Relaxed crystal structures

NbRuSb (F-43m), relaxed in HSE06:
{"group": "F-43m", "cell": {"a": 6.125}, "sites": [["Nb", "4a", 0, 0, 0], ["Ru", "4c", 0.25, 0.25, 0.25], ["Sb", "4b", 0.5, 0.5, 0.5]]}

Ag2CO3 (P21/m), relaxed in HSE06:
{"group": "P2_1/m", "cell": {"a": 3.439, "b": 9.675, "c": 4.991, "beta": 97.85}, "sites": [["Ag", "4f", 0.2163, 0.0727, 0.2146], ["C", "2e", 0.8037, 0.25, 0.7218], ["O", "2e", 0.9927, 0.25, 0.9634], ["O", "4f", 0.289, 0.6358, 0.3986]]}

Y4CuS3 (Cmmm), relaxed in HSE06:
{"group": "Cmmm", "cell": {"a": 7.924, "b": 11.158, "c": 3.888}, "sites": [["Y", "4g", 0.2492, 0, 0], ["Y", "4j", 0, 0.2493, 0.5], ["Cu", "2c", 0.5, 0, 0.5], ["S", "2d", 0, 0, 0.5], ["S", "4e", 0.25, 0.25, 0]]}

CsMg4P3 (P4/mmm), relaxed in HSE06:
{"group": "P4/mmm", "cell": {"a": 4.37, "c": 10.577}, "sites": [["Cs", "1a", 0, 0, 0], ["Mg", "4i", 0, 0.5, 0.3463], ["P", "1b", 0, 0, 0.5], ["P", "2h", 0.5, 0.5, 0.2279]]}

CdSb2S4 (C2/m), relaxed in HSE06:
{"group": "C2/m", "cell": {"a": 13.154, "b": 3.845, "c": 8.171, "beta": 107.33}, "sites": [["Cd", "2a", 0, 0, 0], ["Sb", "4i", 0.2504, 0, 0.7655], ["S", "4i", 0.1446, 0, 0.3154], ["S", "4i", 0.3704, 0, 0.0592]]}

CdSb2S4 (C2/m), relaxed in HSE06:
{"group": "C2/m", "cell": {"a": 13.191, "b": 3.845, "c": 16.296, "beta": 114.96}, "sites": [["Cd", "2a", 0, 0, 0], ["Cd", "2d", 0, 0.5, 0.5], ["Sb", "4i", 0.77, 0, 0.1223], ["Sb", "4i", 0.1424, 0, 0.3781], ["S", "4i", 0.1698, 0, 0.1631], ["S", "4i", 0.3742, 0, 0.0329], ["S", "4i", 0.4998, 0, 0.334], ["S", "4i", 0.1578, 0, 0.5329]]}

Cd3BeS4 (Pmn21), relaxed in HSE06:
{"group": "Pmn2_1", "cell": {"a": 7.919, "b": 6.87, "c": 6.495}, "sites": [["Be", "2a", 0, 0.8269, 0], ["Cd", "2a", 0, 0.1517, 0.4996], ["Cd", "4b", 0.2473, 0.3275, 0.0033], ["S", "2a", 0, 0.8214, 0.3263], ["S", "2a", 0, 0.1182, 0.8909], ["S", "4b", 0.278, 0.3179, 0.3935]]}
